Relaxed structures from a DFT study of S substituting for Al at the Σ7 (321)[-111] symmetric tilt grain boundary in CsCl-type RuAl

They can include metastable forms and reference structures, such as a clean host or a free molecule. Learned potentials proposed many of the starting structures, and made any amorphous part.

A periodic cell (Al89Ru90S), relaxed in r2SCAN with the first 24 atoms held:
180
Lattice="8.6113 -6.4441 0 6.889 6.4441 0 0 0 24.3946" pbc="T T T"
Ru 3.424 -1.049 1.202
Ru 8.591 -1.049 1.202
Ru 13.757 -1.049 1.202
Al 6.037 -1.088 1.291
Al 11.203 -1.088 1.291
Al 7.759 5.356 1.291
Al 5.936 -0.895 22.916
Al 11.103 -0.895 22.916
Al 7.659 5.549 22.916
Ru 3.324 -0.909 22.984
Ru 8.491 -0.909 22.984
Ru 13.658 -0.909 22.984
Al 4.276 -3.051 24.081
Al 9.443 -3.051 24.081
Al 5.999 3.393 24.081
Ru 6.864 -3.088 24.207
Ru 12.03 -3.088 24.207
Ru 8.586 3.356 24.207
Al 7.646 -5.486 24.324
Al 4.201 0.958 24.324
Al 9.368 0.958 24.324
Ru 1.652 1.001 24.379
Ru 6.818 1.001 24.379
Ru 11.985 1.001 24.379
Ru 8.759 -5.1 2.067
Ru 5.316 1.344 2.069
Ru 10.478 1.344 2.071
Al 2.765 1.339 2.181
Al 7.932 1.342 2.18
Al 13.098 1.343 2.179
Ru 5.085 -2.849 2.717
Ru 10.254 -2.85 2.72
Ru 6.808 3.594 2.72
Al 7.677 -2.82 2.777
Al 4.231 3.623 2.769
Al 9.398 3.624 2.777
Ru 1.733 -0.503 3.62
Al 4.33 -0.5 3.64
Ru 6.899 -0.503 3.619
Al 9.493 -0.502 3.633
Ru 12.068 -0.502 3.615
Al 14.663 -0.499 3.636
Ru 6.944 -4.614 4.467
Al 9.538 -4.626 4.481
Ru 3.506 1.829 4.465
Al 6.095 1.815 4.492
Ru 8.664 1.827 4.467
Al 11.257 1.815 4.489
Ru 3.449 -2.33 5.181
Al 6.012 -2.327 5.167
Ru 8.611 -2.33 5.188
Al 11.184 -2.328 5.164
Ru 5.164 4.112 5.177
Al 7.738 4.111 5.169
Ru 0.02 0 6.02
Al 2.608 -0.014 6.015
Ru 5.193 -0.007 6.031
Al 7.775 -0.025 6.017
Ru 10.359 -0.028 6.008
Al 12.942 -0.025 6.019
Ru 10.392 -4.133 6.836
Ru 12.121 2.292 6.849
Al 7.818 -4.141 6.879
Al 4.375 2.318 6.885
Ru 6.935 2.287 6.868
Al 9.535 2.301 6.864
Al 6.098 4.574 7.489
Al 4.312 -1.859 7.557
Ru 6.892 -1.859 7.583
Ru 12.108 -1.852 7.63
Al 9.481 -1.845 7.572
Ru 8.64 4.587 7.568
Al 11.152 0.522 8.344
Al 0.902 0.488 8.389
Ru 3.502 0.471 8.413
Al 6.047 0.481 8.433
Ru 8.629 0.464 8.418
Ru 13.782 0.373 8.481
Al 11.235 -3.738 9.223
Al 6.127 -3.667 9.262
Ru 8.693 -3.627 9.309
Al 7.836 2.795 9.266
Ru 10.424 2.797 9.311
Ru 5.166 3.01 9.468
S 12.783 -1.292 9.746
Al 2.501 -1.39 9.877
Al 7.67 -1.381 9.88
Ru 10.468 -1.421 9.945
Ru 6.901 5.09 9.91
Ru 5.099 -1.405 9.967
Al 9.528 0.974 10.729
Al 7.873 -5.394 10.773
Ru 1.827 0.986 10.842
Al 4.379 1.011 10.75
Ru 6.943 1.039 10.821
Ru 12.134 0.958 10.76
Ru 13.678 -1.053 11.874
Al 11.203 3.046 12.049
Ru 6.882 -3.363 12.102
Al 9.47 -3.325 12.073
Ru 3.462 -0.972 12.122
Al 6.076 -0.931 12.114
Ru 8.6 -0.936 12.091
Ru 8.605 3.123 12.121
Al 7.749 5.512 12.11
Al 11.142 -0.916 12.178
Ru 3.4 3.082 12.249
Al 6.036 3.076 12.31
Ru 1.73 0.992 13.44
Ru 12.1 0.981 13.406
Al 7.731 -5.559 13.48
Al 4.316 0.977 13.52
Ru 6.94 0.968 13.454
Al 9.496 0.982 13.504
Ru 6.791 4.99 14.241
Al 2.44 -1.397 14.343
Ru 5.06 -1.416 14.266
Al 7.638 -1.413 14.329
Ru 10.241 -1.432 14.318
Al 12.834 -1.409 14.266
Ru 8.679 -3.683 14.887
Ru 5.229 2.775 14.946
Ru 10.412 2.798 14.911
Al 6.11 -3.671 14.952
Al 11.282 -3.664 14.973
Al 7.835 2.774 14.977
Al 0.819 0.441 15.832
Ru 3.418 0.466 15.826
Al 6.001 0.455 15.836
Ru 8.602 0.465 15.829
Al 11.178 0.471 15.819
Ru 13.753 0.465 15.815
Ru 6.841 -1.843 16.64
Ru 12.02 -1.831 16.631
Al 4.25 -1.828 16.674
Al 9.414 -1.844 16.68
Al 5.978 4.619 16.661
Ru 8.563 4.602 16.655
Al 7.761 -4.115 17.351
Ru 10.325 -4.124 17.369
Al 4.309 2.334 17.372
Ru 6.884 2.326 17.378
Al 9.488 2.334 17.359
Ru 12.053 2.329 17.372
Ru 8.578 -6.411 18.211
Al 2.553 0.031 18.213
Ru 5.137 0.033 18.212
Al 7.721 0.028 18.21
Ru 10.306 0.033 18.206
Al 12.888 0.033 18.206
Ru 3.392 -2.267 19.049
Al 5.963 -2.268 19.043
Ru 8.558 -2.27 19.045
Al 11.131 -2.272 19.032
Ru 5.114 4.18 19.042
Al 7.683 4.176 19.048
Al 9.468 -4.553 19.762
Ru 6.879 -4.54 19.766
Ru 3.431 1.903 19.771
Al 6.02 1.892 19.763
Ru 8.601 1.902 19.768
Al 11.191 1.891 19.76
Ru 1.679 -0.408 20.593
Al 4.271 -0.391 20.595
Ru 6.846 -0.407 20.592
Al 9.437 -0.392 20.592
Ru 12.012 -0.41 20.587
Al 14.603 -0.391 20.596
Ru 5.062 -2.712 21.473
Al 7.629 -2.722 21.454
Ru 10.228 -2.709 21.47
Al 4.186 3.723 21.451
Ru 6.784 3.732 21.473
Al 9.352 3.722 21.454
Al 2.624 1.474 22.093
Al 7.792 1.472 22.092
Al 12.959 1.47 22.089
Ru 8.636 -4.958 22.174
Ru 5.191 1.486 22.174
Ru 10.358 1.485 22.173

A periodic cell (Al89Ru90S), relaxed in r2SCAN with the first 24 atoms held:
180
Lattice="8.6113 -6.4441 0 6.889 6.4441 0 0 0 24.3946" pbc="T T T"
Ru 3.424 -1.049 1.202
Ru 8.591 -1.049 1.202
Ru 13.757 -1.049 1.202
Al 6.037 -1.088 1.291
Al 11.203 -1.088 1.291
Al 7.759 5.356 1.291
Al 5.936 -0.895 22.916
Al 11.103 -0.895 22.916
Al 7.659 5.549 22.916
Ru 3.324 -0.909 22.984
Ru 8.491 -0.909 22.984
Ru 13.658 -0.909 22.984
Al 4.276 -3.051 24.081
Al 9.443 -3.051 24.081
Al 5.999 3.393 24.081
Ru 6.864 -3.088 24.207
Ru 12.03 -3.088 24.207
Ru 8.586 3.356 24.207
Al 7.646 -5.486 24.324
Al 4.201 0.958 24.324
Al 9.368 0.958 24.324
Ru 1.652 1.001 24.379
Ru 6.818 1.001 24.379
Ru 11.985 1.001 24.379
Ru 8.752 -5.126 2.072
Ru 5.306 1.319 2.077
Ru 10.473 1.318 2.075
Al 2.756 1.312 2.179
Al 7.922 1.31 2.187
Al 13.09 1.312 2.18
Ru 5.091 -2.875 2.707
Ru 10.259 -2.875 2.711
Ru 6.813 3.568 2.709
Al 7.678 -2.845 2.76
Al 4.234 3.6 2.768
Al 9.401 3.598 2.764
Ru 1.737 -0.54 3.624
Al 4.331 -0.537 3.637
Ru 6.901 -0.542 3.624
Al 9.496 -0.535 3.636
Ru 12.065 -0.538 3.619
Al 14.664 -0.536 3.629
Ru 6.946 -4.657 4.457
Al 9.536 -4.671 4.479
Ru 3.487 1.787 4.459
Al 6.096 1.774 4.491
Ru 8.67 1.791 4.465
Al 11.26 1.782 4.483
Ru 3.444 -2.371 5.181
Al 6.015 -2.387 5.165
Ru 8.624 -2.383 5.172
Al 11.191 -2.379 5.177
Ru 5.178 4.08 5.177
Al 7.738 4.064 5.171
Al 2.614 -0.063 6.025
Ru 5.197 -0.08 6.021
Al 7.782 -0.066 6.015
Ru 10.375 -0.065 6.013
Al 12.943 -0.078 6.01
Ru 6.921 6.383 6.008
Al 7.805 -4.195 6.837
Al 4.429 2.229 6.767
Ru 10.397 -4.189 6.938
Ru 6.947 2.239 6.869
Al 9.539 2.236 6.867
Ru 12.098 2.234 6.855
Al 9.426 -1.846 7.516
Ru 12.052 -1.964 7.619
Al 4.301 -1.897 7.564
Ru 6.89 -1.916 7.576
Al 6.027 4.531 7.566
Ru 8.631 4.522 7.582
Al 0.835 0.303 8.386
Al 11.204 0.348 8.42
Al 6.044 0.403 8.413
Ru 8.648 0.388 8.426
Ru 13.796 0.407 8.385
Ru 3.457 0.469 8.431
S 11.304 -3.746 9.029
Al 6.154 -3.714 9.245
Ru 8.718 -3.75 9.231
Al 7.854 2.735 9.25
Ru 10.446 2.723 9.285
Ru 5.074 2.75 9.298
Al 7.718 -1.493 9.895
Al 2.537 -1.438 9.9
Al 12.915 -1.363 9.923
Ru 10.399 -1.741 9.975
Ru 5.135 -1.474 9.96
Ru 6.856 4.942 9.979
Al 7.853 -5.499 10.716
Al 9.571 0.931 10.713
Ru 1.921 1.204 10.731
Al 4.475 0.906 10.79
Ru 6.994 0.978 10.782
Ru 12.153 0.977 10.804
Al 6.032 3.115 11.947
Ru 6.883 -3.345 12.045
Ru 8.599 3.148 12.047
Al 11.19 3.134 12.001
Ru 3.456 -0.89 12.146
Al 6.099 -0.929 12.115
Ru 8.637 -0.901 12.107
Al 11.231 -0.905 12.122
Al 7.833 5.603 12.081
Ru 13.82 -0.915 12.178
Ru 3.463 3.155 12.231
Al 9.467 -3.278 12.254
Ru 1.773 1.058 13.405
Ru 6.913 1.067 13.406
Ru 12.09 1.059 13.414
Al 7.775 -5.367 13.501
Al 4.328 1.05 13.538
Al 9.482 1.058 13.483
Ru 6.771 5.094 14.246
Ru 5.049 -1.368 14.26
Al 7.618 -1.322 14.335
Ru 10.228 -1.346 14.286
Al 2.433 -1.329 14.353
Al 12.756 -1.342 14.368
Ru 8.673 -3.578 14.935
Ru 5.249 2.86 14.939
Ru 10.409 2.857 14.907
Al 6.107 -3.605 14.972
Al 11.273 -3.603 14.969
Al 7.832 2.845 14.958
Al 0.837 0.526 15.816
Ru 3.425 0.531 15.833
Al 6.002 0.516 15.825
Ru 8.595 0.536 15.813
Al 11.171 0.526 15.831
Ru 13.766 0.529 15.817
Ru 6.839 -1.783 16.645
Al 4.248 -1.775 16.675
Al 9.412 -1.77 16.68
Ru 12.004 -1.786 16.668
Al 5.972 4.673 16.673
Ru 8.559 4.658 16.651
Al 7.757 -4.062 17.37
Ru 10.328 -4.068 17.378
Al 4.319 2.382 17.368
Ru 6.886 2.376 17.375
Al 9.485 2.383 17.359
Ru 12.049 2.376 17.375
Ru 8.585 -6.367 18.207
Al 2.555 0.074 18.215
Ru 5.139 0.077 18.212
Al 7.724 0.076 18.206
Ru 10.305 0.077 18.212
Al 12.892 0.08 18.21
Ru 3.391 -2.23 19.046
Al 5.962 -2.233 19.043
Ru 8.556 -2.228 19.049
Ru 5.113 4.216 19.047
Al 7.684 4.212 19.047
Al 11.126 -2.234 19.054
Ru 6.876 -4.509 19.773
Al 9.464 -4.521 19.764
Ru 3.433 1.933 19.773
Al 6.022 1.924 19.764
Ru 8.599 1.935 19.77
Al 11.188 1.923 19.764
Ru 1.679 -0.381 20.595
Al 4.271 -0.365 20.596
Ru 6.847 -0.382 20.592
Al 9.439 -0.363 20.596
Ru 12.013 -0.381 20.594
Al 14.606 -0.363 20.594
Al 4.183 3.739 21.45
Al 9.35 3.739 21.449
Ru 5.058 -2.693 21.469
Al 7.627 -2.706 21.451
Ru 10.225 -2.694 21.472
Ru 6.78 3.751 21.47
Al 2.628 1.489 22.096
Al 7.794 1.489 22.095
Al 12.96 1.489 22.096
Ru 8.636 -4.945 22.177
Ru 5.193 1.5 22.177
Ru 10.359 1.501 22.177

A periodic cell (Al89Ru90S), relaxed in r2SCAN with the first 24 atoms held:
180
Lattice="8.6113 -6.4441 0 6.889 6.4441 0 0 0 24.3946" pbc="T T T"
Ru 3.424 -1.049 1.202
Ru 8.591 -1.049 1.202
Ru 13.757 -1.049 1.202
Al 6.037 -1.088 1.291
Al 11.203 -1.088 1.291
Al 7.759 5.356 1.291
Al 5.936 -0.895 22.916
Al 11.103 -0.895 22.916
Al 7.659 5.549 22.916
Ru 3.324 -0.909 22.984
Ru 8.491 -0.909 22.984
Ru 13.658 -0.909 22.984
Al 4.276 -3.051 24.081
Al 9.443 -3.051 24.081
Al 5.999 3.393 24.081
Ru 6.864 -3.088 24.207
Ru 12.03 -3.088 24.207
Ru 8.586 3.356 24.207
Al 7.646 -5.486 24.324
Al 4.201 0.958 24.324
Al 9.368 0.958 24.324
Ru 1.652 1.001 24.379
Ru 6.818 1.001 24.379
Ru 11.985 1.001 24.379
Ru 8.756 -5.147 2.073
Ru 5.315 1.3 2.076
Ru 10.478 1.301 2.074
Al 2.763 1.293 2.184
Al 7.929 1.296 2.182
Al 13.094 1.295 2.177
Ru 5.103 -2.894 2.696
Ru 10.271 -2.896 2.694
Ru 6.825 3.549 2.698
Al 7.691 -2.861 2.751
Al 4.246 3.582 2.754
Al 9.412 3.583 2.755
Ru 1.744 -0.565 3.62
Al 4.338 -0.565 3.631
Ru 6.909 -0.561 3.617
Al 9.504 -0.565 3.624
Ru 12.077 -0.564 3.614
Al 14.673 -0.568 3.632
Ru 6.962 -4.685 4.443
Al 9.551 -4.697 4.47
Al 6.11 1.747 4.488
Al 11.273 1.749 4.475
Ru 3.521 1.758 4.455
Ru 8.684 1.762 4.455
Al 6.026 -2.412 5.147
Ru 3.46 -2.404 5.174
Ru 8.631 -2.402 5.168
Al 11.195 -2.415 5.153
Ru 5.185 4.035 5.172
Al 7.75 4.029 5.161
Al 2.627 -0.112 6.012
Ru 5.207 -0.11 6.014
Al 7.788 -0.104 6
Ru 10.372 -0.109 5.999
Al 12.959 -0.105 5.988
Ru 6.937 6.335 6.009
Ru 10.39 -4.252 6.824
Al 7.826 -4.238 6.812
Al 4.389 2.198 6.85
Al 9.557 2.211 6.844
Ru 12.123 2.203 6.827
Ru 6.96 2.2 6.853
Al 4.327 -1.965 7.571
Ru 6.921 -1.969 7.552
Al 9.505 -1.959 7.565
Ru 12.095 -1.953 7.555
Al 6.055 4.492 7.565
Ru 8.636 4.476 7.58
Al 0.918 0.339 8.404
Ru 3.497 0.334 8.402
Al 6.075 0.338 8.398
Al 11.253 0.344 8.36
Ru 8.681 0.355 8.373
Ru 13.845 0.364 8.36
Al 11.365 -3.787 9.128
Al 6.149 -3.768 9.214
Ru 8.71 -3.773 9.31
Al 7.882 2.648 9.271
Ru 10.444 2.644 9.28
Ru 5.286 2.667 9.286
Al 7.713 -1.444 9.834
Al 2.567 -1.532 9.915
Al 12.916 -1.49 9.876
Ru 5.169 -1.543 9.984
Ru 10.373 -1.546 9.981
Ru 6.907 4.897 9.981
Al 7.793 -5.691 10.679
Al 9.536 0.806 10.726
Al 4.395 0.858 10.71
Ru 12.154 0.893 10.75
Ru 7.007 0.834 10.812
Ru 1.825 0.952 10.808
S 9.609 -3.332 11.377
Ru 7.068 -3.497 11.883
Al 6.058 3.01 11.888
Al 11.277 3.061 11.876
Ru 11.898 -3.306 12.033
Ru 8.658 3.072 12.003
Al 6.169 -1.087 12.148
Al 7.847 5.491 12.137
Ru 8.719 -1.283 12.198
Ru 13.805 -1.077 12.203
Ru 3.522 -0.983 12.198
Al 11.297 -0.866 12.168
Ru 6.896 1.001 13.397
Ru 1.696 1.095 13.438
Ru 12.084 1.097 13.411
Al 7.716 -5.401 13.531
Al 9.441 1.037 13.469
Al 4.265 1.126 13.466
Ru 4.999 -1.262 14.297
Ru 10.226 -1.264 14.332
Ru 6.753 5.149 14.292
Al 2.385 -1.278 14.38
Al 7.585 -1.252 14.432
Al 12.749 -1.246 14.425
Ru 8.66 -3.536 14.935
Ru 5.215 2.915 14.875
Al 7.802 2.852 14.931
Ru 10.392 2.901 14.88
Al 6.078 -3.555 14.996
Al 11.244 -3.554 14.99
Ru 3.417 0.575 15.809
Al 5.995 0.594 15.835
Ru 8.598 0.582 15.835
Al 0.825 0.565 15.853
Al 11.171 0.595 15.852
Ru 13.755 0.586 15.857
Al 4.21 -1.754 16.691
Ru 6.803 -1.744 16.677
Al 9.389 -1.743 16.704
Ru 11.985 -1.749 16.682
Al 5.945 4.701 16.689
Ru 8.532 4.683 16.657
Al 7.755 -4.015 17.381
Ru 10.319 -4.038 17.39
Al 4.308 2.415 17.357
Ru 6.874 2.414 17.373
Al 9.479 2.423 17.365
Ru 12.042 2.414 17.398
Ru 8.569 -6.34 18.223
Al 2.542 0.101 18.207
Ru 5.119 0.106 18.208
Al 7.706 0.109 18.22
Ru 10.289 0.11 18.221
Al 12.874 0.105 18.231
Ru 3.375 -2.204 19.056
Al 5.946 -2.203 19.066
Ru 8.544 -2.202 19.061
Al 11.114 -2.207 19.063
Ru 5.099 4.236 19.055
Al 7.669 4.236 19.055
Ru 6.865 -4.487 19.782
Al 9.453 -4.5 19.771
Al 6.009 1.942 19.76
Al 11.175 1.945 19.774
Ru 3.419 1.954 19.773
Ru 8.585 1.958 19.774
Ru 1.672 -0.364 20.597
Ru 6.837 -0.36 20.602
Ru 12.004 -0.363 20.604
Al 4.265 -0.343 20.597
Al 9.429 -0.342 20.602
Al 14.596 -0.346 20.602
Ru 5.048 -2.681 21.476
Al 7.618 -2.695 21.456
Ru 10.215 -2.682 21.474
Al 4.173 3.748 21.452
Al 9.34 3.748 21.454
Ru 6.77 3.761 21.473
Al 2.626 1.5 22.099
Al 7.793 1.502 22.101
Al 12.958 1.502 22.103
Ru 8.634 -4.935 22.182
Ru 5.19 1.511 22.179
Ru 10.354 1.51 22.182

A slab (Al89Ru90S, net moment 8.3 μB), relaxed in r2SCAN with the first 24 atoms held:
180
Lattice="8.6113 -6.4441 0 6.889 6.4441 0 0 0 36.19" pbc="T T F"
Al 6.046 -1.102 15.931
Al 11.212 -1.102 15.931
Al 7.768 5.342 15.931
Ru 3.434 -1.059 16.024
Ru 8.601 -1.059 16.024
Ru 13.768 -1.059 16.024
Ru 1.659 0.991 17.229
Ru 6.826 0.991 17.229
Ru 11.992 0.991 17.229
Al 7.652 -5.491 17.29
Al 4.207 0.953 17.29
Al 9.374 0.953 17.29
Ru 6.867 -3.093 17.421
Ru 12.033 -3.093 17.421
Ru 8.589 3.351 17.421
Al 4.282 -3.061 17.555
Al 9.449 -3.061 17.555
Al 6.005 3.383 17.555
Ru 3.332 -0.911 18.633
Ru 8.499 -0.911 18.633
Ru 13.665 -0.911 18.633
Al 5.945 -0.894 18.704
Al 11.111 -0.894 18.704
Al 7.667 5.55 18.704
Al 7.63 -5.663 6.505
Al 4.186 0.781 6.505
Al 9.352 0.781 6.505
Ru 1.623 0.767 6.578
Ru 6.79 0.767 6.578
Ru 11.957 0.767 6.578
Ru 5.245 -1.435 7.225
Ru 10.412 -1.435 7.225
Ru 6.968 5.009 7.225
Al 2.676 -1.514 7.281
Al 7.843 -1.514 7.281
Al 13.01 -1.514 7.281
Ru 8.778 -3.811 7.875
Ru 5.334 2.633 7.875
Ru 10.5 2.633 7.875
Al 6.173 -3.741 7.993
Al 11.34 -3.741 7.993
Al 7.895 2.703 7.993
Ru 3.468 0.365 8.843
Ru 8.635 0.365 8.843
Ru 13.802 0.365 8.843
Al 0.883 0.329 8.906
Al 6.05 0.329 8.906
Al 11.217 0.329 8.906
Ru 6.952 -1.952 9.628
Ru 12.118 -1.952 9.628
Al 4.359 -1.943 9.614
Al 9.526 -1.943 9.614
Al 6.082 4.501 9.614
Ru 8.674 4.492 9.628
Al 7.851 -4.228 10.344
Al 4.407 2.216 10.344
Al 9.574 2.216 10.344
Ru 10.421 -4.228 10.375
Ru 6.976 2.216 10.375
Ru 12.143 2.216 10.375
Al 2.618 -0.106 11.22
Ru 5.199 -0.101 11.215
Al 7.785 -0.106 11.22
Ru 10.365 -0.101 11.215
Al 12.952 -0.106 11.22
Ru 6.921 6.343 11.215
Ru 3.466 -2.402 12.016
Al 6.037 -2.399 12.049
Ru 8.633 -2.402 12.016
Al 11.204 -2.399 12.049
Ru 5.189 4.043 12.016
Al 7.76 4.045 12.049
Al 9.552 -4.683 12.733
Al 6.107 1.761 12.733
Al 11.274 1.761 12.733
Ru 6.961 -4.679 12.75
Ru 3.516 1.765 12.75
Ru 8.683 1.765 12.75
Ru 1.737 -0.558 13.602
Al 4.332 -0.572 13.589
Ru 6.904 -0.558 13.602
Al 9.499 -0.571 13.588
Ru 12.071 -0.558 13.602
Al 14.666 -0.571 13.589
Al 7.701 -2.863 14.444
Al 4.257 3.582 14.444
Al 9.424 3.582 14.444
Ru 5.109 -2.897 14.514
Ru 10.275 -2.896 14.513
Ru 6.831 3.547 14.514
Al 2.777 1.297 15.031
Al 7.944 1.297 15.031
Al 13.111 1.297 15.032
Ru 8.77 -5.15 15.141
Ru 5.325 1.293 15.141
Ru 10.492 1.294 15.141
Ru 8.639 -4.947 19.434
Ru 5.194 1.494 19.433
Ru 10.362 1.496 19.433
Al 2.627 1.494 19.509
Al 7.793 1.491 19.508
Al 12.961 1.494 19.509
Ru 10.235 -2.688 20.15
Ru 6.79 3.755 20.147
Ru 5.068 -2.688 20.152
Al 7.639 -2.705 20.174
Al 4.194 3.738 20.17
Al 9.359 3.737 20.17
Ru 1.687 -0.377 21.026
Al 4.282 -0.357 21.03
Ru 6.854 -0.38 21.03
Al 9.449 -0.359 21.031
Ru 12.021 -0.377 21.027
Al 14.615 -0.359 21.028
Ru 6.864 -4.508 21.833
Al 9.452 -4.518 21.844
Ru 3.42 1.937 21.831
Al 6.006 1.927 21.84
Ru 8.586 1.933 21.83
Al 11.173 1.922 21.843
Ru 3.396 -2.217 22.572
Al 5.971 -2.221 22.59
Ru 8.564 -2.213 22.581
Al 11.135 -2.221 22.579
Ru 5.115 4.23 22.574
Al 7.686 4.221 22.569
Ru 8.579 -6.357 23.429
Al 2.558 0.087 23.411
Ru 5.137 0.089 23.432
Al 7.721 0.078 23.418
Ru 10.302 0.08 23.435
Al 12.887 0.081 23.415
Ru 10.309 -4.06 24.223
Al 7.725 -4.044 24.207
Al 4.286 2.399 24.209
Ru 6.863 2.378 24.216
Al 9.446 2.384 24.205
Ru 12.026 2.378 24.222
Al 4.261 -1.759 24.965
Ru 6.84 -1.76 25.002
Al 9.425 -1.768 25.002
Ru 11.996 -1.76 24.987
Al 5.974 4.677 24.97
Ru 8.561 4.679 24.954
Ru 8.595 0.527 25.809
Al 11.181 0.535 25.848
Al 0.861 0.552 25.832
Ru 3.437 0.551 25.806
Ru 13.759 0.554 25.806
Al 6.032 0.55 25.851
Al 6.007 -3.602 26.617
Ru 8.591 -3.615 26.59
Al 11.169 -3.598 26.607
Ru 5.149 2.831 26.595
Al 7.729 2.839 26.593
Ru 10.324 2.846 26.569
Al 2.526 -1.329 27.261
Al 12.933 -1.328 27.276
Ru 6.867 5.149 27.337
Ru 5.096 -1.286 27.368
Al 7.696 -1.33 27.358
Ru 10.314 -1.28 27.492
Al 9.449 1.111 28.133
Al 7.736 -5.464 28.202
Al 4.363 1.053 28.207
Ru 1.815 0.949 28.305
Ru 12.028 0.941 28.318
Ru 6.947 1.012 28.324
Al 9.396 -3.286 28.926
Al 4.32 -3.184 28.913
Al 5.992 3.328 28.94
Ru 6.859 -3.151 28.986
Ru 11.969 -3.057 28.964
Ru 8.611 3.388 28.985
Ru 3.291 -0.911 29.608
Ru 8.671 -0.876 29.625
S 11.177 -0.876 29.634
Ru 13.602 -0.887 29.647
Al 5.987 -0.896 29.663
Al 7.525 5.603 29.696
